Relaxed structures: amorphous SiO2/HfO2 with an oxide layer of 75% Ba and 25% Ac

Each slab has the added oxide between SiO2 below and HfO2 above. Learned potentials melted, quenched and relaxed it. DFT then relaxed only its middle, for up to 12 steps.

A slab (Ac2Ba6Hf24O105Si24), relaxed in r2SCAN:
161
Lattice="10.5 0 0 0 10.5 0 0 0 30" pbc="T T F"
O 0.461 9.756 5.267
O 0.655 1.933 5.372
O 9.621 7.134 5.462
O 3.019 0.403 5.7
O 9.746 4.379 5.766
Si 1.363 0.512 5.876
Si 9.87 8.713 5.961
O 8.379 9.39 5.95
Si 10.28 2.947 6.357
Si 9.252 5.818 6.41
O 5.738 10.232 6.38
O 7.651 5.815 6.815
O 3.642 8.702 6.818
Si 4.124 10.233 6.757
O 8.962 2.128 6.895
O 4.944 6.432 6.894
Si 7.14 9.61 7.008
O 2.16 6.698 7.356
O 0.056 8.493 7.413
O 1.25 0.537 7.493
Si 3.674 7.267 7.529
Si 6.43 6.566 7.608
O 0.745 3.134 7.673
O 6.796 8.162 7.671
O 10.139 5.967 7.766
Si 0.728 7.141 8.009
O 7.773 0.113 8.121
O 4.055 0.388 8.251
Si 8.644 1.46 8.347
Si 0.999 1.764 8.529
O 6.143 5.999 9.13
O 3.961 7.389 9.124
O 10.046 1.404 9.179
O 2.39 2.211 9.2
O 7.637 2.295 9.338
Si 3.762 1.367 9.503
O 5.002 2.421 9.606
O 0.938 7.164 9.59
Si 5.249 6.995 10.061
Si 6.395 1.955 10.323
O 6.211 0.37 10.639
O 6.044 8.274 10.617
Ba 2.163 4.827 10.662
O 3.462 0.763 10.948
O 0.992 10.496 11.11
O 4.801 6.047 11.273
Si 6.198 9.569 11.598
Si 1.993 1.023 11.748
O 6.589 2.733 11.719
Ba 0.132 8.366 11.691
O 1.544 2.572 11.828
O 7.64 9.542 12.329
O 0.992 5.752 12.703
O 4.967 9.512 12.674
Si 4.854 5.773 12.89
O 2.829 7.815 13.094
Si 6.006 3.023 13.212
O 3.364 5.283 13.158
O 2.471 0.62 13.317
O 5.929 4.657 13.303
O 4.47 2.5 13.398
Ba 10.104 3.491 13.591
Si 4.231 8.425 13.632
O 5.266 7.138 13.691
Si 2.067 6.394 13.754
Si 8.293 9.741 13.844
O 9.559 0.195 13.905
Si 3.23 1.764 14.169
O 8.683 8.149 14.173
O 7.005 2.498 14.315
O 0.737 7.514 14.455
O 9.266 5.57 14.771
O 2.194 2.767 14.882
Si 9.713 7.085 14.928
O 7.146 10.21 14.879
O 4.047 8.929 15.175
O 2.578 6.072 15.287
O 3.97 1.038 15.454
Ba 0.48 0.755 15.958
Hf 7.575 1.46 16.011
O 9.179 2.602 16.087
Ac 3.832 4.099 16.349
Si 4.051 10.154 16.277
Ba 6.956 8.047 16.442
O 9.692 7.42 16.525
Ac 1.618 7.566 16.942
O 5.577 5.648 17.094
O 8.692 0.034 17.175
O 6.084 1.999 17.189
O 2.698 9.988 17.191
O 5.339 9.975 17.202
O 2.012 4.857 17.633
Ba 9.124 4.885 17.579
O 0.581 9.378 18.743
Hf 5.795 0.725 18.819
O 3.747 1.691 18.817
O 7.376 7.013 18.822
O 0.519 1.41 18.942
O 7.745 1.689 19.049
Hf 5.7 5.846 19.012
O 0.694 6.633 19.046
O 3.754 7.008 18.951
Hf 9.159 0.159 19.107
Hf 2.261 0.104 19.265
O 4.209 4.441 19.494
Hf 2.347 5.463 19.464
O 7.115 9.75 19.48
O 6.856 4.399 19.658
O 4.294 9.873 19.711
O 9.501 3.832 20.044
Hf 3.834 2.742 20.505
Hf 7.723 2.935 20.55
Hf 0.411 8.006 20.474
Hf 7.645 8.016 20.515
Hf 0.421 2.615 20.571
O 2.002 3.882 20.616
Hf 3.86 8.172 20.614
O 9.299 9.244 20.554
O 2.096 9.223 20.733
O 5.703 1.84 20.816
O 5.698 7.093 20.935
O 2.268 1.392 21.005
O 9.287 1.429 21.084
O 2.274 6.759 21.112
O 9.224 6.816 21.079
O 0.483 2.711 22.692
O 3.981 2.713 22.69
O 7.482 2.714 22.69
O 0.486 7.964 22.686
O 3.984 7.963 22.688
O 7.486 7.964 22.687
O 0.483 0.184 22.886
O 3.983 0.186 22.883
O 7.485 0.188 22.884
O 0.48 5.436 22.887
O 3.984 5.436 22.885
O 7.481 5.436 22.885
Hf 2.232 1.3 23.174
Hf 5.734 1.3 23.172
Hf 9.235 1.301 23.175
Hf 2.232 6.55 23.17
Hf 9.23 6.55 23.172
Hf 5.733 6.551 23.171
Hf 0.481 3.964 24.276
Hf 3.982 3.963 24.274
Hf 7.48 3.963 24.274
Hf 0.483 9.211 24.273
Hf 3.983 9.214 24.272
Hf 7.484 9.214 24.272
O 2.233 2.668 24.647
O 5.732 2.667 24.645
O 9.234 2.669 24.647
O 2.232 7.918 24.641
O 5.735 7.92 24.642
O 9.233 7.919 24.643
O 2.232 5.109 24.698
O 5.732 5.11 24.699
O 9.229 5.109 24.701
O 2.233 10.359 24.7
O 5.732 10.36 24.697
O 9.232 10.36 24.701

A slab (Ac2Ba6Hf24O105Si24), relaxed in r2SCAN:
161
Lattice="10.5 0 0 0 10.5 0 0 0 30" pbc="T T F"
O 3.448 8.718 5.267
O 0.634 7.739 5.422
O 6.03 9.548 5.397
O 8.596 8.468 5.755
O 4.009 0.845 5.864
O 7.993 0.663 6.028
Si 2.166 7.961 5.993
Si 4.506 9.771 5.978
O 9.42 3.087 6.147
O 9.349 5.873 6.239
O 2.666 6.396 6.219
Si 7.485 9.611 6.17
O 3.148 3.468 6.331
Si 9.773 7.464 6.311
O 10.472 0.589 6.413
Si 9.185 1.55 6.707
Si 3.411 1.947 6.926
Si 2.521 4.906 6.927
Si 9.834 4.478 6.952
O 0.948 4.583 7.101
O 1.863 9.152 7.107
Si 1.078 0.036 7.469
O 2.069 1.305 7.584
O 4.611 9.432 7.576
O 7.209 9.273 7.733
O 10.144 7.732 7.888
O 4.399 2.02 8.223
O 8.902 1.745 8.307
O 3.348 5.159 8.284
O 9.188 4.302 8.441
Si 5.838 8.989 8.531
O 0.243 10.16 8.809
O 5.655 7.423 8.919
Si 10.136 8.669 9.189
Si 9.229 2.96 9.322
Si 4.87 1.159 9.622
O 5.807 10.275 9.552
O 0.253 2.652 9.806
Si 3.08 5.238 9.889
O 8.639 8.825 9.865
O 1.908 6.293 10.135
O 3.534 0.469 10.345
O 0.513 8.157 10.42
O 2.609 3.803 10.528
Si 5.244 7.194 10.489
O 5.731 2.13 10.606
O 8.228 2.991 10.553
O 4.492 5.755 10.611
O 4.183 8.351 10.908
Si 1.071 3.439 11.008
Si 0.535 6.538 11.082
O 9.256 6.554 11.063
Si 8.299 7.859 11.182
O 0.311 4.832 11.281
O 6.685 7.379 11.275
Si 3.632 9.779 11.469
Si 7.072 2.35 11.595
Ac 9.961 0.335 11.709
O 7.739 0.978 12.129
O 0.853 2.463 12.247
O 2.185 9.634 12.239
O 8.666 8.722 12.466
O 0.924 6.864 12.636
O 4.692 10.207 12.618
O 6.919 3.425 12.787
O 3.877 2.189 13.383
Ba 9.056 5.132 13.424
Ba 4.835 4.708 13.781
O 3.42 6.763 13.832
O 0.443 0.149 13.909
Si 4.364 0.775 13.865
Si 1.75 9.74 13.851
Si 1.834 6.772 14.004
Ba 6.659 8.874 14.001
O 6.996 6.323 14.441
O 3.018 0.002 14.596
Ba 1.703 2.607 14.636
O 1.55 8.327 14.621
O 5.62 0.58 14.814
O 1.217 5.543 14.875
Ba 6.856 2.501 15.863
O 3.81 3.421 15.9
O 9.014 5.2 16.141
Hf 7.328 6.229 16.392
Ba 3.631 8.554 16.563
O 6.094 4.782 16.784
O 6.35 8.042 16.764
Si 3.709 2.611 17.267
O 4.874 1.476 17.359
O 2.099 2.218 17.433
Ac 0.627 5.103 17.42
O 1.802 7.194 17.651
O 9.984 2.771 18.444
O 2.052 10 18.538
O 6.973 2.851 18.55
O 4.122 3.476 18.622
O 7.269 6.382 18.574
O 9.89 6.774 18.612
O 7.278 10.008 18.633
O 10.025 10.034 18.577
O 4.689 6.54 18.695
O 4.74 9.771 18.714
Hf 0.798 1.197 18.82
Hf 5.987 4.717 18.865
Hf 6.202 8.2 18.884
Hf 0.788 8.339 18.91
Hf 6.073 1.059 19.033
O 2.28 4.917 19.956
O 2.371 1.469 20.091
Hf 8.774 3.009 20.079
O 7.556 4.654 20.206
Hf 8.739 6.38 20.194
O 2.371 8.182 20.226
Hf 3.405 10.005 20.151
Hf 8.725 9.985 20.179
Hf 3.511 6.524 20.285
O 7.692 8.199 20.298
O 7.716 1.258 20.387
Hf 3.197 3.265 20.462
O 4.821 1.233 20.577
O 10.225 1.249 20.58
O 9.994 4.722 20.604
O 4.89 8.23 20.645
O 10.164 8.33 20.643
O 4.803 4.735 20.653
O 1.38 3.023 22.227
O 6.63 3.013 22.228
O 1.383 6.511 22.221
O 6.632 6.515 22.225
O 1.382 10.014 22.226
O 6.633 10.009 22.227
O 4.105 3.012 22.42
O 9.353 3.017 22.418
O 4.107 6.512 22.418
O 9.356 6.515 22.415
O 4.106 10.012 22.418
O 9.358 10.018 22.42
Hf 5.221 1.262 22.711
Hf 10.471 1.268 22.71
Hf 5.222 4.764 22.71
Hf 10.473 4.766 22.708
Hf 5.225 8.262 22.711
Hf 10.473 8.264 22.706
Hf 2.636 3.014 23.809
Hf 7.887 3.015 23.811
Hf 2.638 6.512 23.806
Hf 7.89 6.513 23.808
Hf 2.638 10.011 23.808
Hf 7.888 10.012 23.809
O 1.344 1.27 24.18
O 3.784 1.261 24.233
O 6.593 1.263 24.181
O 9.034 1.266 24.236
O 1.345 4.77 24.183
O 3.787 4.763 24.234
O 6.596 4.767 24.181
O 9.037 4.765 24.233
O 1.346 8.263 24.177
O 3.787 8.262 24.234
O 6.597 8.264 24.184
O 9.038 8.263 24.23

A slab (Ac2Ba6Hf24O105Si24), relaxed in r2SCAN:
161
Lattice="10.5 0 0 0 10.5 0 0 0 30" pbc="T T F"
O 6.463 9.793 5.406
O 0.962 0.732 5.46
O 8.982 10.395 5.467
O 8.366 7.775 5.644
O 3.79 0.089 5.688
O 9.45 2.54 5.708
O 7.145 3.904 5.787
O 9.337 5.275 6.017
Si 7.912 9.303 5.985
Si 9.97 1.032 6.067
O 4.889 5.607 6.09
O 4.597 8.189 6.134
Si 5.062 9.721 6.244
Si 2.286 0.317 6.324
O 4.737 3.018 6.33
Si 8.681 3.822 6.355
Si 5.747 4.28 6.522
Si 9.066 6.73 6.699
Si 4.341 6.861 6.995
O 0.046 7.358 7.029
O 1.889 9.407 7.035
O 2.49 1.681 7.197
O 2.732 6.909 7.34
Si 3.699 2.698 7.52
Si 1.471 7.931 7.593
O 7.829 9.237 7.619
O 9.979 0.842 7.683
O 5.452 10.163 7.783
O 8.748 3.639 7.975
O 8.011 6.479 7.959
O 3.157 4.156 8.06
O 6.177 4.528 8.073
O 5.326 6.929 8.305
O 4.516 2.015 8.739
O 0.675 4.201 8.699
Si 6.609 5.971 8.679
Si 6.807 9.943 8.673
O 7.034 1.037 9.069
O 1.18 8.179 9.123
Si 9.742 3.627 9.232
Si 10.443 0.794 9.284
Si 2.163 4.365 9.362
Si 5.905 2.092 9.543
O 1.48 0.973 9.742
O 9.681 2.122 9.85
O 6.572 9.141 10.014
O 9.975 9.894 10.072
O 2.22 5.801 10.157
O 6.764 6.022 10.248
Si 0.158 8.414 10.322
O 2.528 3.253 10.444
O 9.225 4.619 10.369
O 9.486 7.289 10.506
O 6.184 2.951 10.769
Si 1.999 1.841 11.109
Si 9.438 5.872 11.344
O 1.184 7.997 11.536
Si 1.769 6.448 11.591
Si 6.197 9.331 11.611
O 3.339 1.139 11.701
Si 6.71 6.305 11.839
O 4.595 9.413 11.863
O 0.38 5.685 12.121
O 0.863 2.104 12.151
O 6.646 7.865 12.213
O 7 10.477 12.35
O 5.448 5.485 12.411
O 8.188 5.817 12.364
O 2.9 6.417 12.707
Si 3.602 10.397 12.79
Ba 9.187 1.318 12.954
O 2.258 9.707 13.269
Ba 5.653 2.719 13.366
Si 4.276 5.903 13.528
O 4.447 0.468 14.036
O 3.866 4.569 14.328
O 4.88 7.011 14.482
Ac 0.975 8.32 14.649
O 8.178 3.037 14.725
O 9.757 10.033 14.759
Ba 6.339 9.19 14.856
Ba 10.481 4.394 14.958
O 9.098 6.815 15.262
O 0.703 2.116 15.734
O 5.664 2.342 15.902
O 2.778 7.719 16.177
Ba 3.28 1.707 16.307
Hf 10.254 0.602 16.35
Hf 7.309 3.013 16.541
O 1.444 9.939 16.588
Ac 4.133 5.644 16.66
O 6.637 4.978 16.754
Hf 8.085 6.43 16.832
O 8.388 1.172 16.944
O 1.457 5.29 16.89
O 6.535 7.886 17.051
O 9.219 4.779 17.48
Hf 2.569 8.786 17.778
O 4.237 10.129 18.14
O 3.793 3.674 18.177
O 9.41 7.305 18.164
O 10.241 0.313 18.432
Hf 0.334 5.681 18.416
O 7.197 2.541 18.66
O 4.06 7.399 18.653
O 1.464 7.411 18.815
Hf 5.882 8.523 18.847
Hf 8.342 1.014 19.014
O 7.364 9.808 19.258
O 6.948 7.084 19.67
O 2.172 1.75 19.826
O 2.211 9.608 19.826
O 1.815 5.121 19.867
Hf 3.826 0.332 20.044
Hf 3.202 3.581 19.98
Ba 7.033 4.475 20.093
Hf 8.829 7.628 20.057
Hf 0.63 0.392 20.168
Hf 2.893 6.836 20.201
O 9.664 5.865 20.429
O 9.684 1.797 20.493
O 4.628 2.144 20.594
O 4.319 5.431 20.579
O 4.772 9.139 20.611
O 9.971 9.195 20.64
O 3.219 0.348 22.244
O 8.472 0.354 22.229
O 8.472 3.849 22.23
O 3.222 7.336 22.243
O 8.474 7.347 22.227
O 3.22 3.837 22.25
O 0.497 0.35 22.439
O 5.742 0.35 22.427
O 0.497 3.848 22.442
O 5.744 3.848 22.433
O 5.746 7.346 22.423
O 0.5 7.35 22.434
Hf 4.625 2.098 22.729
Hf 9.881 2.1 22.721
Hf 4.627 5.596 22.728
Hf 9.883 5.6 22.717
Hf 4.629 9.096 22.721
Hf 9.884 9.1 22.718
Hf 1.965 0.346 23.83
Hf 7.213 0.35 23.812
Hf 1.963 3.845 23.834
Hf 7.216 3.85 23.814
Hf 1.964 7.345 23.828
Hf 7.215 7.349 23.809
O 3.256 2.09 24.207
O 6.064 2.099 24.249
O 8.503 2.103 24.186
O 3.255 5.594 24.203
O 6.065 5.603 24.249
O 8.504 5.603 24.181
O 3.256 9.091 24.191
O 6.064 9.1 24.242
O 8.503 9.1 24.179
O 0.812 2.097 24.258
O 0.812 5.6 24.255
O 0.813 9.097 24.256

A slab (Ac2Ba6Hf24O105Si24), relaxed in r2SCAN:
161
Lattice="10.5 0 0 0 10.5 0 0 0 30" pbc="T T F"
O 3.967 4.629 5.255
O 3.258 1.998 5.49
O 1.226 3.705 5.546
O 4.621 7.228 5.588
Si 2.859 3.557 5.85
O 6.643 5.344 5.918
Si 5.016 5.669 6.002
O 9.648 1.973 6.318
O 9.304 4.615 6.298
O 6.356 9.007 6.252
O 3.869 9.921 6.307
O 8.404 7.239 6.356
Si 10.417 3.417 6.529
Si 4.815 8.59 6.522
O 8.76 9.915 6.479
Si 3.644 0.997 6.737
Si 8.084 5.656 6.683
Si 7.81 8.662 6.884
Si 8.967 0.831 7.267
O 5.014 1.647 7.326
O 2.965 3.715 7.461
O 4.716 5.544 7.58
O 7.546 1.38 7.825
O 2.458 1.23 7.879
O 0.539 3.223 8.047
O 4.599 8.04 8.051
O 2.336 6.853 8.235
O 8.011 5.58 8.311
Si 2.073 2.758 8.414
Si 6.07 1.26 8.473
Si 3.93 6.607 8.477
O 7.625 8.585 8.517
O 9.85 0.458 8.562
O 5.637 10.237 8.841
O 10.43 6.488 9.035
O 0.984 8.976 9.127
Si 1.235 7.392 9.288
Si 9.08 5.733 9.519
O 5.986 2.341 9.668
Si 6.622 9.212 9.688
Si 0.089 10.143 9.704
O 2.396 3.026 9.956
O 4.064 6.055 9.977
O 9.262 4.296 10.309
O 5.879 8.102 10.597
O 0.879 0.66 10.735
O 1.818 7.213 10.8
O 7.32 10.242 10.75
O 8.393 6.412 10.858
O 9.734 9.465 10.943
Si 5.941 2.924 11.173
Si 3.103 6.319 11.253
Si 2.786 3.366 11.508
O 6.833 4.246 11.451
O 4.412 3.158 11.606
Si 8.348 4.874 11.59
O 2.514 4.949 11.835
Si 10.366 0.155 11.968
Si 7.602 0.593 12.104
O 9.115 1.181 12.159
O 6.56 1.805 12.165
Si 5.528 7.753 12.19
O 4.004 7.115 12.306
O 2.027 2.55 12.623
O 5.209 9.232 12.834
Ba 3.014 0.223 12.912
O 8.959 4.886 13.049
O 6.592 6.929 12.996
O 0.544 9.981 13.195
Ba 9.042 7.739 13.348
O 7.448 10.207 13.478
Si 5.914 9.991 14.122
O 5.094 0.81 14.393
Ba 0.703 3.652 14.665
Ba 6.896 4.721 14.893
O 0.1 1.11 15.273
O 0.042 8.651 15.347
O 2.368 10.037 15.346
O 5.892 9.072 15.421
Si 0.777 10.159 15.557
O 8.108 7.196 15.861
O 8.996 3.721 16.25
O 2.679 4.768 16.268
O 5.259 3.244 16.425
Ba 2.423 7.335 16.416
O 5.293 6.252 16.544
Ba 4.379 0.648 16.872
Hf 6.468 7.83 16.915
O 10.394 6.222 17.066
Hf 9.502 8.136 17.067
Ac 9.02 1.386 17.186
O 0.399 10.075 17.233
Hf 4.297 4.608 17.294
O 8.099 9.59 17.355
Hf 9.392 4.754 17.915
O 5.458 8.977 18.232
O 2.812 9.147 18.214
O 10.406 3.141 18.552
O 7.487 4.537 18.56
O 7.649 7.372 18.566
O 0.077 8.059 18.848
O 7.171 1.701 18.942
O 3.871 3.645 19.119
O 3.991 6.531 19.088
Hf 1.159 9.764 19.162
O 2.001 1.098 19.447
O 9.952 0.47 19.67
Hf 4.108 8.558 19.671
Ac 7.356 9.958 19.926
O 9.335 5.618 20.003
O 4.542 0.078 20.067
Hf 7.154 3.305 20.067
Hf 0.302 2.192 20.271
Hf 3.711 1.82 20.41
Hf 7.446 6.558 20.357
Hf 3.792 5.16 20.496
O 1.865 5.671 20.486
Hf 0.319 6.861 20.467
O 5.949 5.224 20.607
O 1.98 8.538 20.729
O 5.821 8.103 20.828
O 8.976 2.942 20.907
O 5.429 2.746 20.973
O 2.092 3.001 21.006
O 8.921 8.059 20.968
O 0.29 1.6 22.54
O 3.795 1.6 22.544
O 7.292 1.602 22.543
O 0.293 6.85 22.54
O 3.795 6.851 22.543
O 7.288 6.851 22.544
O 0.294 4.125 22.735
O 3.796 4.128 22.735
O 7.289 4.128 22.737
O 0.293 9.377 22.735
O 3.795 9.377 22.736
O 7.291 9.379 22.734
Hf 2.045 3.012 23.023
Hf 5.543 3.01 23.027
Hf 9.042 3.012 23.024
Hf 2.043 8.263 23.021
Hf 5.543 8.26 23.025
Hf 9.042 8.263 23.024
Hf 0.294 0.35 24.124
Hf 3.795 0.346 24.127
Hf 7.294 0.348 24.127
Hf 0.294 5.597 24.123
Hf 3.795 5.597 24.126
Hf 7.292 5.596 24.128
O 2.039 1.643 24.497
O 5.547 1.641 24.503
O 9.045 1.642 24.499
O 2.04 6.891 24.493
O 5.543 6.89 24.501
O 9.045 6.888 24.494
O 2.046 9.701 24.548
O 2.046 4.449 24.55
O 5.541 4.447 24.558
O 9.043 4.447 24.55
O 5.544 9.698 24.554
O 9.042 9.699 24.55

A slab (Ac2Ba6Hf24O105Si24), relaxed in r2SCAN:
161
Lattice="10.5 0 0 0 10.5 0 0 0 30" pbc="T T F"
O 2.502 4.258 5.206
O 5.231 5.897 5.428
O 10.445 3.09 5.625
Si 3.899 4.96 5.856
O 7.493 2.953 6.05
O 7.966 6.501 6.085
Si 1.437 3.488 6.219
O 4.702 3.563 6.183
Si 9.06 3.06 6.565
Si 6.396 6.218 6.572
O 0.376 6.528 6.598
O 3.147 6.063 6.828
O 2.119 2.193 6.883
Si 6.14 3.351 6.932
Si 9.309 6.097 6.968
O 9.16 4.525 7.209
O 5.918 7.503 7.428
O 6.425 4.864 7.509
Si 1.668 5.991 7.518
O 9.197 1.808 7.598
O 1.319 4.409 7.579
O 5.834 2.175 8.002
O 3.481 0.656 8.248
O 5.696 10.062 8.166
Si 2.323 1.757 8.436
O 9.209 6.753 8.416
Si 6.169 8.598 8.588
Si 5.029 0.92 8.666
O 7.749 8.847 8.779
O 0.892 1.212 8.957
O 1.892 6.64 8.998
Si 9.854 1.72 9.081
Si 8.777 7.815 9.537
O 2.82 2.795 9.613
O 9.675 3.262 9.567
O 5.563 8.079 10.002
O 9.035 0.8 10.112
O 5.247 1.169 10.222
O 10.287 8.127 10.152
Si 0.891 6.903 10.278
O 5.793 5.427 10.566
O 0.024 5.586 10.596
O 7.898 7.008 10.634
Ac 6.7 3.225 10.685
Si 10.064 4.067 10.938
Si 6.263 6.869 10.924
Si 2.519 3.327 11.139
O 3.048 4.866 11.188
O 0.925 3.309 11.424
O 1.819 7.163 11.6
Si 8.735 0.491 11.736
O 8.744 4.08 11.812
O 8.332 9.467 11.944
O 7.51 1.432 12.196
Ba 5.64 10.033 12.183
Si 2.727 5.971 12.321
O 3.246 2.523 12.351
O 6.154 7.417 12.443
O 10.081 0.949 12.545
O 5.662 3.398 12.854
O 3.933 6.724 13.036
Ba 8.865 7.226 13.17
Si 4.426 2.644 13.512
O 1.846 5.247 13.462
Si 0.139 1.238 14.025
Si 5.368 6.949 13.987
O 4.692 1.157 14.106
O 0.882 2.735 14.091
O 9.831 4.992 14.124
Si 0.761 4.364 14.309
Ba 7.761 3.559 14.416
O 6.798 6.221 14.438
O 1.207 0.16 14.519
O 5.195 8.475 14.626
O 4.022 3.492 14.891
Ba 2.239 8.271 15.045
O 9.439 1.43 15.154
O 4.491 6.126 15.355
O 1.249 4.512 15.87
Si 4.509 4.641 15.975
Ac 5.427 10.478 16.122
O 0.349 7.042 16.19
O 7.678 9.661 16.203
Ba 2.072 1.704 16.376
O 5.993 4.349 16.675
Si 0.413 5.589 16.804
Hf 8.671 0.668 16.892
O 6.926 1.827 16.915
Ba 6.921 7.037 16.873
O 3.242 9.729 16.97
O 3.463 4.448 17.183
O 9.531 4.762 17.154
O 0.006 10.455 17.486
O 1.108 5.45 18.346
Hf 6.589 3.314 18.359
O 4.63 2.302 18.514
O 8.744 2.354 18.54
O 4.61 7.368 18.481
O 8.821 7.501 18.582
O 1.36 2.787 18.779
O 1.432 8.197 18.835
Hf 3.416 8.98 18.783
Hf 10.053 9.089 18.878
O 8.248 10.255 18.905
Hf 3.253 3.893 19.028
Hf 9.999 3.992 18.975
O 5.168 10.053 19.108
O 7.921 4.738 19.278
O 5.222 4.626 19.427
O 2.812 0.144 19.881
Hf 4.731 1.125 20.137
Hf 8.554 1.188 20.197
Hf 4.798 6.448 20.215
Hf 8.459 6.484 20.228
Hf 1.34 6.637 20.159
O 10.354 0.052 20.325
Hf 1.344 1.399 20.297
O 2.935 5.356 20.322
O 6.634 2.075 20.378
O 10.206 5.327 20.451
O 3.151 2.538 20.738
O 10.079 2.589 20.732
O 6.623 7.301 20.674
O 3.198 7.826 20.717
O 10.113 7.844 20.747
O 1.378 1.32 22.363
O 4.875 1.32 22.364
O 8.377 1.323 22.362
O 1.379 6.571 22.365
O 4.877 6.571 22.366
O 8.38 6.572 22.365
O 1.384 3.848 22.56
O 4.882 3.847 22.559
O 8.383 3.849 22.557
O 1.382 9.097 22.559
O 4.881 9.096 22.559
O 8.382 9.098 22.557
Hf 3.132 2.732 22.849
Hf 6.632 2.734 22.847
Hf 10.132 2.734 22.847
Hf 6.631 7.984 22.849
Hf 10.131 7.984 22.849
Hf 3.131 7.983 22.851
Hf 1.382 0.069 23.947
Hf 4.882 0.07 23.948
Hf 8.383 0.07 23.946
Hf 1.384 5.319 23.95
Hf 4.884 5.317 23.95
Hf 8.384 5.319 23.949
O 3.128 1.362 24.322
O 6.629 1.364 24.318
O 10.129 1.364 24.319
O 3.129 6.612 24.325
O 6.63 6.613 24.321
O 10.132 6.613 24.323
O 3.135 4.171 24.374
O 6.635 4.172 24.373
O 10.133 4.172 24.373
O 3.133 9.421 24.373
O 6.634 9.422 24.372
O 10.132 9.422 24.373

A slab (Ac2Ba6Hf24O105Si24), relaxed in r2SCAN:
161
Lattice="10.5 0 0 0 10.5 0 0 0 30" pbc="T T F"
O 4.016 4.548 5.452
O 9.2 5.596 5.523
O 5.059 8.904 5.532
O 1.372 5.433 5.571
O 3.246 7.139 5.631
O 6.581 5.103 5.657
O 7.426 7.683 5.697
O 5.934 2.507 5.815
O 7.062 10.428 5.769
O 8.515 2.015 5.918
O 2.529 9.743 5.91
Si 2.9 5.617 6.039
O 0.161 3.307 6.091
Si 5.436 4.038 6.123
Si 7.759 6.128 6.106
O 0.315 0.647 6.221
Si 0.003 4.905 6.244
Si 3.629 8.592 6.203
Si 6.535 8.962 6.198
Si 7.073 1.446 6.349
Si 9.963 1.967 6.621
Si 1.467 10.311 6.994
O 5.168 4.098 7.738
O 2.956 5.472 7.664
O 7.894 6.068 7.717
O 0.84 8.974 7.713
O 10.377 5.223 7.843
O 3.792 8.636 7.839
O 6.391 8.9 7.837
O 7.075 1.338 7.967
O 2.117 0.875 8.068
O 9.82 1.981 8.241
O 5.305 6.587 8.198
O 4.625 1.343 8.547
Si 4.356 5.309 8.462
O 9.541 7.463 8.541
Si 5.158 8.145 8.58
Si 9.157 5.873 8.696
Si 10.246 8.797 8.922
O 9.384 10.158 9.022
Si 6.068 1.593 9.223
Si 3.178 1.1 9.284
Si 9.784 1.125 9.584
O 2.655 2.557 9.902
O 6.108 3.081 10.037
O 4.079 4.95 10.005
O 9.139 5.338 10.164
O 5.262 8.073 10.196
O 6.422 0.459 10.372
O 3.327 0.047 10.452
O 0.608 1.1 10.535
O 10.483 8.502 10.544
O 8.633 1.677 10.594
Si 5.285 4.235 10.857
O 7.786 7.646 10.895
Si 1.484 2.405 11.023
Ba 1.152 5.961 11.106
O 0.502 3.6 11.328
O 6.167 5.577 11.293
Si 6.255 7.297 11.283
Si 7.659 0.677 11.484
Si 9.125 8.351 11.54
O 8.559 9.861 11.847
O 4.724 3.52 12.189
Ba 8.484 3.878 12.183
O 2.365 2.22 12.453
Ba 4.615 10.335 12.546
O 7.045 1.399 12.732
O 9.728 7.486 12.733
O 5.75 7.831 12.693
O 2.722 4.955 13.037
Si 3.305 3.475 13.059
Ba 5.026 6.014 14.32
O 3.67 2.903 14.526
O 9.832 3.921 14.478
Ba 0.884 1.82 14.816
O 1.937 9.799 14.889
O 6.935 4.197 15.002
Ba 10.336 8.276 14.985
O 9.382 0.106 15.161
O 6.731 0.597 15.7
O 4.416 9.631 15.804
Hf 8.627 4.338 15.877
Si 8.311 0.74 16.123
O 5.987 7.507 16.227
Si 2.84 9.819 16.215
Ac 5.215 2.708 16.306
O 9.168 6.272 16.321
O 8.852 2.263 16.582
O 2.822 0.872 16.841
O 4.826 5.044 16.844
Hf 6.137 9.371 16.782
O 2.286 8.675 17.318
O 8.184 10.481 17.602
Hf 5.798 6.323 17.912
O 7.593 4.99 17.972
O 0.536 5.659 18.201
O 0.557 0.429 18.278
Hf 9.031 6.622 18.289
O 7.409 7.804 18.344
O 3.855 2.868 18.393
O 0.581 2.953 18.358
O 5.164 9.982 18.423
Hf 2.255 1.651 18.639
Hf 9.45 1.681 18.642
Hf 1.937 7.02 18.61
O 4.054 7.25 18.646
O 7.492 2.319 18.812
O 10.487 8.056 18.94
O 5.693 5.232 19.733
O 2.581 0.064 19.829
O 2.414 5.361 19.829
Hf 4.028 8.938 19.785
Hf 7.433 4.022 19.858
Hf 0.525 4.348 19.863
Hf 0.629 9.697 19.864
Ac 6.984 0.069 20.007
Hf 4.048 4.065 19.983
O 9.169 5.414 19.984
O 9.389 0.186 20.147
O 2.194 2.856 20.437
O 9.386 2.913 20.37
O 2.153 8.097 20.36
O 5.704 2.799 20.532
O 5.71 8.4 20.553
O 0.488 4.084 22.076
O 3.988 4.084 22.077
O 7.49 4.085 22.076
O 0.486 9.335 22.091
O 3.987 9.336 22.089
O 7.49 9.335 22.086
O 0.487 1.556 22.277
O 3.988 1.555 22.276
O 7.486 1.556 22.277
O 0.488 6.809 22.281
O 3.988 6.81 22.281
O 7.487 6.809 22.28
Hf 2.238 2.67 22.558
Hf 5.737 2.669 22.56
Hf 9.236 2.671 22.559
Hf 2.238 7.923 22.573
Hf 5.739 7.922 22.571
Hf 9.238 7.923 22.572
Hf 0.486 0.088 23.672
Hf 3.987 0.086 23.671
Hf 7.487 0.084 23.67
Hf 0.487 5.33 23.663
Hf 3.987 5.331 23.663
Hf 7.487 5.332 23.663
O 2.237 4.035 24.033
O 5.739 4.035 24.033
O 9.24 4.036 24.033
O 2.238 9.29 24.048
O 5.742 9.288 24.045
O 9.236 9.289 24.047
O 2.238 1.232 24.088
O 5.736 1.23 24.091
O 9.235 1.232 24.089
O 2.238 6.476 24.092
O 5.736 6.476 24.093
O 9.235 6.476 24.092
